Relaxed point defects in AsCu3S4 (P-43m)

Each is one defect in a periodic cell, named by the atoms that it adds and removes. Nearby atoms may have rearranged, and its site needn't be the most stable one. Unless it was free, the lattice is the bulk crystal's, which may come from another functional.

One S vacancy (As6Cu18S23, charge +1, atomic moments summing to 0.9 μB), loosely relaxed in r2SCAN:
47
Lattice="-5.6623 -5.6623 5.6623 -5.6623 5.6623 5.6623 -5.6623 0 -11.3246" pbc="T T T"
Cu -6.15 -0.581 -8.201
S -6.867 1.146 -6.81
Cu -8.515 -0.047 -5.565
Cu -2.906 0.044 -5.604
As -11.26 0.101 -5.62
Cu -11.188 2.97 -5.547
As -11.134 -5.262 -5.39
As -5.607 -0.028 -5.446
S -9.967 1.37 -4.354
S -7 -1.342 -4.31
S -4.327 1.348 -4.268
Cu -11.179 -0.13 -2.913
Cu -5.718 0.022 -2.857
S -9.885 -1.39 -1.429
S -4.447 -1.252 -1.257
S -12.405 1.158 -1.317
S -6.986 1.281 -1.255
S -15.779 -1.076 -1.153
S -10.137 4.314 -1.148
Cu -13.817 -0.49 -0.526
Cu -11.136 -2.859 -0.133
Cu -5.707 -2.836 0.042
As -11.027 0.016 -0.028
Cu -8.634 0.023 -0.003
As -5.704 0.016 0.001
Cu -2.853 0.013 -0.006
Cu -5.66 2.842 0.022
Cu -11.367 2.747 0.167
S -12.39 -1.26 1.127
S -1.218 -1.156 1.191
S -6.996 -1.242 1.251
S -4.43 1.26 1.264
S -6.958 4.397 1.269
S -9.947 1.375 1.433
Cu -5.774 0.018 2.832
Cu -11.33 0.116 2.821
S -6.964 -4.486 4.381
S -10.089 -1.27 4.355
S -4.458 -1.234 4.369
S -12.665 1.261 4.404
S -6.875 1.354 4.454
Cu -6.219 -2.581 5.065
Cu -8.49 -0.009 5.533
As -11.374 -0.028 5.624
S -6.935 -1.243 6.835
S -10.094 1.226 6.879
Cu -11.335 0.016 8.503

One Cu vacancy (As6Cu17S24, charge -1), relaxed in r2SCAN:
47
Lattice="-5.6623 -5.6623 5.6623 -5.6623 5.6623 5.6623 -5.6623 0 -11.3246" pbc="T T T"
Cu -5.734 0.247 -8.541
S -6.92 1.29 -6.869
As -5.609 0.018 -5.662
Cu -8.482 -0.014 -5.648
Cu -11.446 -2.818 -5.454
S -10.058 1.294 -4.483
S -12.42 4.44 -4.463
S -6.876 -1.264 -4.429
S -10.013 -4.263 -4.337
S -4.334 1.248 -4.345
Cu -5.662 -0.042 -2.813
Cu -11.205 0.249 -2.798
S -6.976 1.229 -1.285
S -12.631 1.377 -1.35
S -10.009 4.474 -1.321
S -4.357 -1.258 -1.237
S -10.233 -1.224 -1.209
Cu -11.212 2.821 -0.257
Cu -5.663 -2.815 0.017
As -16.696 0.012 -0.015
As -11.619 0.003 0.013
Cu -8.621 0.001 -0.037
As -5.659 0.009 -0.01
Cu -2.714 -0.026 -0.001
Cu -5.659 2.724 0.023
Cu -11.31 -2.827 0.243
S -6.968 -1.241 1.224
S -10.198 1.206 1.217
S -6.918 4.334 1.234
S -4.343 1.212 1.28
S -12.684 -1.346 1.368
Cu -11.266 -0.233 2.816
Cu -5.668 -0.039 2.823
S -7.005 1.244 4.337
S -6.803 -4.447 4.447
S -10.039 -1.35 4.432
S -4.429 -1.267 4.418
S -12.527 1.246 4.387
Cu -5.725 2.848 5.386
Cu -14.102 0.016 5.646
As -5.705 0.018 5.641
As -11.297 -0.025 5.668
Cu -8.557 0.038 5.701
S -6.971 -1.177 6.967
S -10.104 1.275 6.964
Cu -11.393 -0.202 8.528
S -9.977 -1.346 9.956
